Relaxed structures: ZnInAlS4

Biaxial strain was applied to ZnInAlS4 in the (100) plane. Positive strain is tensile. The atoms and the rest of the lattice relaxed, so that the only stress is the imposed one.

ZnInAlS4 (I-4), relaxed in r2SCAN (our DFT code):
{"group": "I-4", "cell": {"a": 5.525, "c": 10.416}, "sites": [["Al", "2d", 0, 0.5, 0.75], ["In", "2b", 0, 0, 0.5], ["S", "8g", 0.2346, 0.2444, 0.8646], ["Zn", "2a", 0, 0, 0]]}

ZnInAlS4 (I-4), relaxed in PBEsol (our DFT code):
{"group": "I-4", "cell": {"a": 5.469, "c": 10.34}, "sites": [["Al", "2d", 0, 0.5, 0.75], ["In", "2b", 0, 0, 0.5], ["S", "8g", 0.2381, 0.7608, 0.1374], ["Zn", "2a", 0, 0, 0]]}

ZnInAlS4 (I-4), relaxed in rev-vdW-DF2 (Quantum ESPRESSO):
{"group": "I-4", "cell": {"a": 5.493, "c": 10.417}, "sites": [["Al", "2d", 0, 0.5, 0.75], ["In", "2b", 0, 0, 0.5], ["S", "8g", 0.2379, 0.7598, 0.1384], ["Zn", "2a", 0, 0, 0]]}

ZnInAlS4 (I-4), relaxed in OFR2 (VASP):
{"group": "I-4", "cell": {"a": 5.469, "c": 10.339}, "sites": [["Al", "2d", 0, 0.5, 0.75], ["In", "2b", 0, 0, 0.5], ["S", "8g", 0.2389, 0.239, 0.8624], ["Zn", "2a", 0, 0, 0]]}

ZnInAlS4 (I-4), -3% biaxial strain in the (100) plane, relaxed in r2SCAN (our DFT code):
{"group": "C2", "cell": {"a": 7.817, "b": 10.104, "c": 5.36, "beta": 133.2}, "sites": [["Al", "2b", 0, 0.2499, 0.5], ["In", "2a", 0, 0.5049, 0], ["S", "4c", 0.2338, 0.1371, 0.4713], ["S", "4c", 0.2461, 0.8627, 0.0063], ["Zn", "2a", 0, 0.9957, 0]]}

ZnInAlS4 (I-4), -3% biaxial strain in the (100) plane, relaxed in PBEsol (our DFT code):
{"group": "C2", "cell": {"a": 7.734, "b": 10.03, "c": 5.305, "beta": 133.21}, "sites": [["Al", "2b", 0, 0.2499, 0.5], ["In", "2a", 0, 0.5047, 0], ["S", "4c", 0.2385, 0.1393, 0.4693], ["S", "4c", 0.2399, 0.8605, 0.9952], ["Zn", "2a", 0, 0.9959, 0]]}

ZnInAlS4 (I-4), -3% biaxial strain in the (100) plane, relaxed in HSE06 (our DFT code):
{"group": "C2", "cell": {"a": 7.86, "b": 10.107, "c": 5.39, "beta": 133.24}, "sites": [["Al", "2b", 0, 0.2498, 0.5], ["In", "2a", 0, 0.5048, 0], ["S", "4c", 0.2336, 0.1367, 0.4745], ["S", "4c", 0.2494, 0.8632, 0.0099], ["Zn", "2a", 0, 0.9956, 0]]}

ZnInAlS4 (I-4), -1.5% biaxial strain in the (100) plane, relaxed in r2SCAN (our DFT code):
{"group": "C2", "cell": {"a": 7.816, "b": 10.26, "c": 5.443, "beta": 134.1}, "sites": [["Al", "2b", 0, 0.2499, 0.5], ["In", "2a", 0, 0.5023, 0], ["S", "4c", 0.2342, 0.1363, 0.4752], ["S", "4c", 0.2452, 0.8636, 0.0081], ["Zn", "2a", 0, 0.9979, 0]]}

ZnInAlS4 (I-4), -1.5% biaxial strain in the (100) plane, relaxed in PBEsol (our DFT code):
{"group": "C2", "cell": {"a": 7.734, "b": 10.185, "c": 5.387, "beta": 134.11}, "sites": [["Al", "2b", 0, 0.2499, 0.5], ["In", "2a", 0, 0.5022, 0], ["S", "4c", 0.2389, 0.8615, 0.9969], ["S", "4c", 0.239, 0.1384, 0.4734], ["Zn", "2a", 0, 0.998, 0]]}

ZnInAlS4 (I-4), -1.5% biaxial strain in the (100) plane, relaxed in HSE06 (our DFT code):
{"group": "C2", "cell": {"a": 7.859, "b": 10.263, "c": 5.473, "beta": 134.12}, "sites": [["Al", "2b", 0, 0.2499, 0.5], ["In", "2a", 0, 0.5024, 0], ["S", "4c", 0.2339, 0.1358, 0.4784], ["S", "4c", 0.2487, 0.8641, 0.0119], ["Zn", "2a", 0, 0.9978, 0]]}

ZnInAlS4 (I-4), +1.5% biaxial strain in the (100) plane, relaxed in r2SCAN (our DFT code):
{"group": "C2", "cell": {"a": 7.807, "b": 10.572, "c": 5.435, "beta": 134.08}, "sites": [["Al", "2b", 0, 0.75, 0.5], ["In", "2a", 0, 0.4978, 0], ["S", "4c", 0.232, 0.8656, 0.4756], ["S", "4c", 0.2478, 0.1345, 0.0129], ["Zn", "2a", 0, 0.002, 0]]}

ZnInAlS4 (I-4), +1.5% biaxial strain in the (100) plane, relaxed in PBEsol (our DFT code):
{"group": "C2", "cell": {"a": 7.728, "b": 10.495, "c": 5.381, "beta": 134.09}, "sites": [["Al", "2b", 0, 0.75, 0.5], ["In", "2a", 0, 0.4979, 0], ["S", "4c", 0.2364, 0.8638, 0.4738], ["S", "4c", 0.2417, 0.1363, 0.0023], ["Zn", "2a", 0, 0.0019, 0]]}

ZnInAlS4 (I-4), +1.5% biaxial strain in the (100) plane, relaxed in HSE06 (our DFT code):
{"group": "C2", "cell": {"a": 7.853, "b": 10.576, "c": 5.467, "beta": 134.1}, "sites": [["Al", "2b", 0, 0.7501, 0.5], ["In", "2a", 0, 0.4978, 0], ["S", "4c", 0.2315, 0.8662, 0.479], ["S", "4c", 0.2485, 0.6339, 0.9828], ["Zn", "2a", 0, 0.002, 0]]}

ZnInAlS4 (I-4), +3% biaxial strain in the (100) plane, relaxed in r2SCAN (our DFT code):
{"group": "C2", "cell": {"a": 7.799, "b": 10.729, "c": 5.34, "beta": 133.13}, "sites": [["Al", "2b", 0, 0.75, 0.5], ["In", "2a", 0, 0.4957, 0], ["S", "4c", 0.2295, 0.8666, 0.4724], ["S", "4c", 0.249, 0.6336, 0.9841], ["Zn", "2a", 0, 0.0039, 0]]}

ZnInAlS4 (I-4), +3% biaxial strain in the (100) plane, relaxed in PBEsol (our DFT code):
{"group": "C2", "cell": {"a": 7.721, "b": 10.65, "c": 5.288, "beta": 133.15}, "sites": [["Al", "2b", 0, 0.75, 0.5], ["In", "2a", 0, 0.4958, 0], ["S", "4c", 0.2337, 0.8649, 0.4702], ["S", "4c", 0.2453, 0.1353, 0.0055], ["Zn", "2a", 0, 0.0038, 0]]}

ZnInAlS4 (I-4), +3% biaxial strain in the (100) plane, relaxed in rev-vdW-DF2 (Quantum ESPRESSO):
{"group": "C2", "cell": {"a": 7.752, "b": 10.728, "c": 5.308, "beta": 133.13}, "sites": [["Al", "2b", 0, 0.75, 0.5], ["In", "2a", 0, 0.4957, 0], ["S", "4c", 0.2349, 0.8637, 0.4708], ["S", "4c", 0.2447, 0.1365, 0.0035], ["Zn", "2a", 0, 0.0039, 0]]}

ZnInAlS4 (I-4), +3% biaxial strain in the (100) plane, relaxed in OFR2 (VASP):
{"group": "C2", "cell": {"a": 7.723, "b": 10.648, "c": 5.29, "beta": 133.16}, "sites": [["Al", "2b", 0, 0.75, 0.5], ["In", "2a", 0, 0.4957, 0], ["S", "4c", 0.2334, 0.8647, 0.4707], ["S", "4c", 0.246, 0.1355, 0.0064], ["Zn", "2a", 0, 0.0039, 0]]}

ZnInAlS4 (I-4), +3% biaxial strain in the (100) plane, relaxed in HSE06 (our DFT code):
{"group": "C2", "cell": {"a": 7.848, "b": 10.732, "c": 5.375, "beta": 133.18}, "sites": [["Al", "2b", 0, 0.7501, 0.5], ["In", "2a", 0, 0.4957, 0], ["S", "4c", 0.229, 0.8672, 0.4759], ["S", "4c", 0.2452, 0.6329, 0.9797], ["Zn", "2a", 0, 0.004, 0]]}

ZnInAlS4 (I-4), +3% biaxial strain in the (100) plane, other dimensions held, relaxed in r2SCAN (our DFT code):
{"group": "C2", "cell": {"a": 7.932, "b": 10.729, "c": 5.525, "beta": 134.15}, "sites": [["Al", "2b", 0, 0.25, 0.5], ["In", "2a", 0, 0.502, 0], ["S", "4c", 0.2273, 0.1319, 0.9773], ["S", "4c", 0.2465, 0.368, 0.5166], ["Zn", "2a", 0, 0.9982, 0]]}

ZnInAlS4 (I-4), +3% biaxial strain in the (100) plane, other dimensions held, relaxed in PBEsol (our DFT code):
{"group": "C2", "cell": {"a": 7.851, "b": 10.65, "c": 5.469, "beta": 134.15}, "sites": [["Al", "2b", 0, 0.25, 0.5], ["In", "2a", 0, 0.502, 0], ["S", "4c", 0.2313, 0.1336, 0.9874], ["S", "4c", 0.2478, 0.8664, 0.4818], ["Zn", "2a", 0, 0.9982, 0]]}

ZnInAlS4 (I-4), +3% biaxial strain in the (100) plane, other dimensions held, relaxed in HSE06 (our DFT code):
{"group": "C2", "cell": {"a": 7.977, "b": 10.732, "c": 5.557, "beta": 134.15}, "sites": [["Al", "2b", 0, 0.2499, 0.5], ["In", "2a", 0, 0.502, 0], ["S", "4c", 0.2269, 0.1313, 0.9729], ["S", "4c", 0.2426, 0.3687, 0.5133], ["Zn", "2a", 0, 0.9982, 0]]}
